Relaxed surfaces of MgGePt (Pnma)

Miller indices refer to the conventional cell with roughly a = 6.5 Å, b = 4.2 Å, c = 7.5 Å. A slab's termination, or an adsorbate's site, needn't be the most stable one. Unless it was free, the lattice is the bulk crystal's, which may come from another functional.

A (112) slab (16 Ge, 16 Mg and 16 Pt atoms), relaxed in r2SCAN:
48
Lattice="7.6182 0 0 -3.3472 10.3955 0 0 0 23.5971" pbc="T T F"
Ge 1.071 10.01 7.19
Pt 2.483 5.03 7.622
Ge 1.48 2.758 7.728
Mg 4.641 7.06 7.71
Pt -0.319 7.974 7.713
Mg 6.406 1.688 7.839
Ge 4.677 3.964 7.901
Mg -0.226 5.126 8.08
Mg -1.808 10.135 8.174
Pt 3.646 1.628 8.448
Pt 3.168 9.391 8.503
Ge 1.918 7.226 8.567
Pt 5.333 5.402 9.927
Pt 0.218 2.983 10.027
Ge -1.017 7.615 9.969
Mg 2.517 4.736 10.19
Ge 7.23 0.548 10.306
Mg 1.048 9.887 10.286
Ge 2.372 1.709 10.627
Mg 5.098 2.708 10.609
Mg 3.878 7.825 10.781
Pt 1.232 7.152 11.067
Pt -1.662 9.718 11.144
Ge -0.179 5.071 11.312
Ge 4.45 5.324 12.285
Pt 5.933 0.678 12.453
Pt 3.039 3.244 12.53
Mg 0.393 2.57 12.817
Mg -0.827 7.688 12.989
Ge 1.899 8.686 12.97
Mg 3.223 0.508 13.311
Ge -2.959 9.847 13.291
Mg 1.754 5.66 13.407
Ge 5.288 2.781 13.628
Pt 4.053 7.413 13.57
Pt -1.062 4.993 13.67
Ge 2.353 3.17 15.031
Pt 1.103 1.004 15.094
Pt 0.625 8.768 15.149
Mg 6.079 0.261 15.423
Mg 4.497 5.27 15.517
Ge -0.406 6.431 15.696
Mg -2.135 8.708 15.758
Pt 4.59 2.422 15.884
Mg -0.37 3.336 15.887
Ge 2.791 7.637 15.869
Pt 1.788 5.365 15.975
Ge 3.2 0.385 16.408
